Relaxed structures: I4mm BaSrTi2O6(110) [perovskite (100)] on P4mm BaTiO3(100)

1 cell of BaSrTi2O6(110) on 2 of BaTiO3(100), with [1-11] along [011]; the film is strained by +1.9% and +0.8% in the plane and −0.6% along its normal. The learned potential PET-MAD placed the film on the substrate, for up to three pairs of terminations. DFT then relaxed up to 6 Å on each side of the interface, with the rest of the substrate held and the rest of the film rigid, and the same atoms of each slab alone.

The strained slab of I4mm BaSrTi2O6(110) [perovskite (100)] alone (5 Ba, 30 O, 5 Sr and 10 Ti atoms), relaxed in r2SCAN+rVV10:
50
Lattice="3.9762 4.0379 0 -3.9762 4.0379 0 0 0 30.72" pbc="T T F"
Ba -0.015 0.027 6.567
O -1.893 5.953 6.564
O 1.948 5.99 6.561
Sr -0.028 4.123 6.842
O 0.022 1.999 8.437
Ti -2.024 2.086 8.446
Ti 1.958 2.083 8.445
O -1.997 3.974 8.486
O 2.008 3.973 8.463
O 0.022 6.029 8.521
O -1.99 5.995 10.45
Sr -0.038 0.057 10.476
Ba -0.015 4.05 10.489
O 2.052 5.973 10.455
O 0.047 1.967 12.397
Ti -2.054 2.089 12.399
Ti 1.922 2.089 12.398
O -1.959 3.95 12.405
O 2.018 3.95 12.394
O 0.047 6.005 12.401
Sr -0.04 4.096 14.359
Ba 3.954 4.053 14.358
O -1.942 5.982 14.359
O 2.003 5.992 14.359
O 0.047 1.967 16.321
Ti -2.054 2.089 16.318
Ti 1.922 2.089 16.319
O -1.959 3.95 16.313
O 2.017 3.95 16.325
O 0.047 6.005 16.317
Sr -0.04 0.059 18.279
Ba -0.022 4.053 18.278
O -1.973 5.992 18.279
O 2.034 5.982 18.279
O 0.051 1.953 20.22
Ti -2.062 2.103 20.207
Ti 1.916 2.101 20.208
O -1.975 3.937 20.226
O 2.018 3.936 20.217
O 0.05 6 20.231
Ba 3.958 4.052 22.25
O -1.942 5.98 22.185
O 2.011 5.993 22.183
Sr -0.036 4.091 22.336
Ti -2.054 2.099 24.03
Ti 1.91 2.103 24.032
O -1.915 3.9 24.116
O 2.001 3.902 24.117
O 0.089 5.963 24.149
O 0.083 1.948 24.153

The interface (15 Ba, 60 O, 5 Sr and 20 Ti atoms), relaxed in r2SCAN+rVV10:
100
Lattice="3.9762 4.0379 0 -3.9762 4.0379 0 0 0 51.2" pbc="T T F"
O 0.096 1.929 6.871
O -1.941 3.887 6.893
O 2.035 3.887 6.893
O 0.096 5.967 6.871
Ti -2.064 2.096 7.003
Ti 1.912 2.096 7.003
Ba -0.019 4.047 8.803
Ba 3.957 4.047 8.803
O -1.966 6.004 8.883
O 2.011 6.004 8.883
O 0.048 1.962 10.87
Ti -2.057 2.101 10.888
Ti 1.919 2.101 10.888
O -1.969 3.935 10.873
O 2.007 3.935 10.873
O 0.048 6 10.87
Ba 0 0.013 12.856
Ba 0 4.051 12.856
O -1.988 6.012 12.856
O 1.988 6.012 12.856
O 0 1.974 14.844
Ti -1.988 2.087 14.844
Ti 1.988 2.087 14.844
O -1.988 3.953 14.844
O 1.988 3.953 14.844
O 0 6.012 14.844
Ba 0 0.013 16.832
Ba 0 4.051 16.832
O -1.988 6.012 16.832
O 1.988 6.012 16.832
O 0 1.974 18.82
Ti -1.988 2.087 18.82
Ti 1.988 2.087 18.82
O -1.988 3.953 18.82
O 1.988 3.953 18.82
O 0 6.012 18.82
Ba -0.013 0.018 20.798
Ba -0.01 4.054 20.802
O -1.979 6.009 20.802
O 1.997 6.011 20.801
O 0.042 1.972 22.791
Ti -2.057 2.099 22.792
Ti 1.919 2.097 22.791
O -1.978 3.947 22.791
O 2.002 3.945 22.79
O 0.042 6.01 22.793
Ba -0.026 4.059 24.779
Ba 3.949 4.057 24.776
O -1.971 6.009 24.777
O 2.009 6.01 24.775
O 0.04 1.982 26.777
Ti -2.054 2.098 26.766
Ti 1.915 2.099 26.765
O -1.952 3.946 26.783
O 1.975 3.948 26.781
O 0.043 5.995 26.776
Sr -0.042 4.104 28.702
Ba 3.951 4.06 28.718
O -1.936 5.976 28.712
O 2.002 5.992 28.713
O 0.044 1.967 30.666
Ti -2.054 2.1 30.666
Ti 1.924 2.099 30.665
O -1.972 3.948 30.661
O 2.006 3.948 30.667
O 0.043 6.008 30.664
Sr -0.04 0.061 32.615
Ba -0.022 4.055 32.615
O -1.973 5.994 32.615
O 2.034 5.985 32.615
O 0.047 1.97 34.573
Ti -2.054 2.091 34.575
Ti 1.922 2.091 34.574
O -1.959 3.952 34.581
O 2.018 3.952 34.57
O 0.047 6.007 34.577
Sr -0.04 4.099 36.535
Ba 3.954 4.055 36.535
O -1.942 5.985 36.535
O 2.003 5.994 36.535
O 0.047 1.969 38.497
Ti -2.054 2.091 38.494
Ti 1.923 2.091 38.495
O -1.958 3.952 38.489
O 2.017 3.952 38.501
O 0.047 6.008 38.493
Sr -0.044 0.062 40.415
Ba -0.019 4.059 40.407
O -1.987 6 40.439
O 2.057 5.971 40.432
Ti -2.037 2.089 42.448
Ti 1.943 2.086 42.448
O -1.998 3.979 42.406
O 2.004 3.978 42.439
O 0.025 6.035 42.376
O 0.025 2.006 42.458
Sr -0.042 4.128 44.045
Ba -0.022 0.033 44.326
O -1.891 5.949 44.325
O 1.959 6.001 44.329

The strained slab of I4mm BaSrTi2O6(110) [perovskite (100)] alone (5 Ba, 30 O, 5 Sr and 10 Ti atoms), relaxed in r2SCAN+rVV10:
50
Lattice="3.9762 4.0379 0 -3.9762 4.0379 0 0 0 30.72" pbc="T T F"
O 0.071 3.879 6.605
O 2.069 5.831 6.575
O -1.903 5.853 6.575
O 0.012 7.913 6.608
Ti -0.079 1.636 6.686
Ti -0.069 5.678 6.687
Sr 1.951 3.692 8.373
O 0.048 1.8 8.528
Ba -2.007 3.73 8.463
O 0.022 5.82 8.531
Ti -0.074 1.636 10.507
O 0.008 3.834 10.492
Ti -0.077 5.672 10.508
O -1.944 5.812 10.488
O 2.034 5.818 10.495
O 0.025 7.873 10.498
O 0.013 1.784 12.439
Sr -2.03 3.679 12.438
Ba 1.964 3.723 12.438
O 0.045 5.831 12.439
Ti -0.068 1.649 14.397
O 0.027 3.826 14.405
Ti -0.067 5.687 14.398
O -1.943 5.809 14.4
O 2.033 5.809 14.397
O 0.028 7.864 14.393
O 0.045 1.793 16.359
Ba -2.012 3.723 16.358
Sr 1.947 3.679 16.358
O 0.013 5.822 16.359
Ti -0.067 1.649 18.318
O 0.028 3.826 18.313
Ti -0.068 5.687 18.317
O -1.943 5.809 18.317
O 2.033 5.809 18.32
O 0.027 7.864 18.324
Sr -2.034 3.678 20.238
Ba 1.967 3.719 20.231
O -0.001 1.778 20.262
O 0.067 5.845 20.256
O -0.011 3.8 22.229
O -1.964 5.781 22.2
Ti -0.047 1.655 22.271
Ti -0.051 5.689 22.272
O 2.011 5.772 22.282
O 0.014 7.838 22.263
Sr 1.944 3.651 23.868
O 0.095 1.829 24.148
Ba -2.012 3.707 24.149
O -0.031 5.815 24.153

The interface (15 Ba, 60 O, 5 Sr and 20 Ti atoms), relaxed in r2SCAN+rVV10:
100
Lattice="3.9762 4.0379 0 -3.9762 4.0379 0 0 0 51.2" pbc="T T F"
Ba 0.01 0.02 6.914
Ba 0.01 4.058 6.914
O -1.995 6.006 6.868
O 1.981 6.006 6.868
O -0.008 1.98 8.779
Ti -1.972 2.074 8.761
Ti 2.004 2.074 8.761
O -1.99 3.969 8.771
O 1.986 3.969 8.771
O -0.008 6.018 8.779
Ba 0.004 0.014 10.819
Ba 0.004 4.052 10.819
O -1.99 6.01 10.808
O 1.986 6.01 10.808
O 0 1.974 12.779
Ti -1.988 2.087 12.779
Ti 1.988 2.087 12.779
O -1.988 3.953 12.779
O 1.988 3.953 12.779
O 0 6.012 12.779
Ba 0 0.013 14.767
Ba 0 4.051 14.767
O -1.988 6.012 14.767
O 1.988 6.012 14.767
O 0 1.974 16.755
Ti -1.988 2.087 16.755
Ti 1.988 2.087 16.755
O -1.988 3.953 16.755
O 1.988 3.953 16.755
O 0 6.012 16.755
Ba 0 0.013 18.743
Ba 0 4.051 18.743
O -1.988 6.012 18.743
O 1.988 6.012 18.743
O 0.034 1.972 20.741
Ti -2.039 2.101 20.724
Ti 1.937 2.101 20.728
O -1.975 3.944 20.719
O 2.002 3.944 20.72
O 0.034 6.01 20.741
Ba -0.008 0.031 22.736
Ba -0.006 4.069 22.736
O -1.978 5.995 22.714
O 1.998 5.996 22.712
O -1.989 3.909 24.562
O 1.986 3.906 24.563
Ti -1.99 2.174 24.663
Ti 1.987 2.172 24.675
O 0 1.91 24.843
O 0.003 5.95 24.843
O -1.987 5.833 26.646
O 1.989 5.886 26.641
Ti -0.014 1.554 26.819
Ti 0.011 5.59 26.819
O 0.072 3.857 26.958
O -0.08 7.897 26.963
O 0.044 1.806 28.739
Sr 1.972 3.627 28.708
Ba -1.998 3.702 28.713
O -0.01 5.837 28.737
Ti -0.059 1.629 30.692
O 0.001 3.825 30.699
Ti -0.06 5.667 30.694
O -1.954 5.807 30.678
O 2.022 5.797 30.675
O 0.023 7.863 30.704
O 0.012 1.778 32.64
Sr -2.03 3.673 32.639
Ba 1.963 3.717 32.639
O 0.044 5.825 32.639
Ti -0.069 1.643 34.598
O 0.026 3.82 34.605
Ti -0.068 5.681 34.599
O -1.944 5.803 34.601
O 2.032 5.803 34.597
O 0.027 7.858 34.594
O 0.044 1.787 36.559
Ba -2.013 3.717 36.559
Sr 1.946 3.673 36.559
O 0.012 5.816 36.559
Ti -0.068 1.643 38.519
O 0.027 3.82 38.514
Ti -0.069 5.681 38.518
O -1.944 5.803 38.517
O 2.033 5.803 38.521
O 0.027 7.858 38.525
Sr -2.035 3.672 40.439
Ba 1.966 3.713 40.431
O -0.002 1.772 40.463
O 0.066 5.839 40.456
O -0.012 3.794 42.43
O -1.965 5.775 42.401
Ti -0.048 1.649 42.472
Ti -0.052 5.683 42.472
O 2.01 5.766 42.482
O 0.013 7.832 42.464
Sr 1.944 3.645 44.069
O 0.094 1.823 44.349
Ba -2.013 3.701 44.35
O -0.032 5.809 44.354
